Relaxed structures from a DFT study of gaseous InCl(OEt); name: chloro(ethoxo)indium

They can include metastable forms and fragments. An ion may have rearranged or come apart. Learned potentials proposed many of the starting structures.

The neutral form of InCl(OEt) (2 C, 1 Cl, 5 H, 1 In and 1 O atoms, doublet), relaxed in ωB97X-D3(BJ):
10
pbc="F F F"
In -1.988 0.055 1.213
Cl -3.291 -1.416 2.492
C 0.478 0.222 -1.217
C 0.876 0.159 0.25
O -0.077 -0.509 1.048
H 1.27 0.674 -1.821
H 0.278 -0.782 -1.599
H -0.428 0.828 -1.346
H 1.813 -0.402 0.35
H 1.069 1.172 0.629

The cation of InCl(OEt) (2 C, 1 Cl, 5 H, 1 In and 1 O atoms, charge +1, singlet), relaxed in ωB97X-D3(BJ):
10
pbc="F F F"
In 0.27 0.967 1.769
Cl -0.616 2.504 3.07
C -0.604 -0.071 -0.83
C 0.657 -0.825 -0.46
O 1.191 -0.383 0.814
H -1.017 -0.394 -1.788
H -1.395 -0.245 -0.083
H -0.397 1.007 -0.935
H 0.465 -1.894 -0.361
H 1.445 -0.665 -1.198

The anion of InCl(OEt) (2 C, 1 Cl, 5 H, 1 In and 1 O atoms, charge -1, singlet), relaxed in ωB97X-D3(BJ):
10
pbc="F F F"
In -0.122 -1.367 -2.444
Cl -2.134 -1.877 -0.915
C 0.523 0.037 1.056
C 0.019 0.79 -0.176
O 0.56 0.289 -1.354
H 0.13 0.475 1.982
H 0.198 -1.006 1.003
H 1.618 0.062 1.09
H 0.289 1.858 -0.068
H -1.082 0.739 -0.174
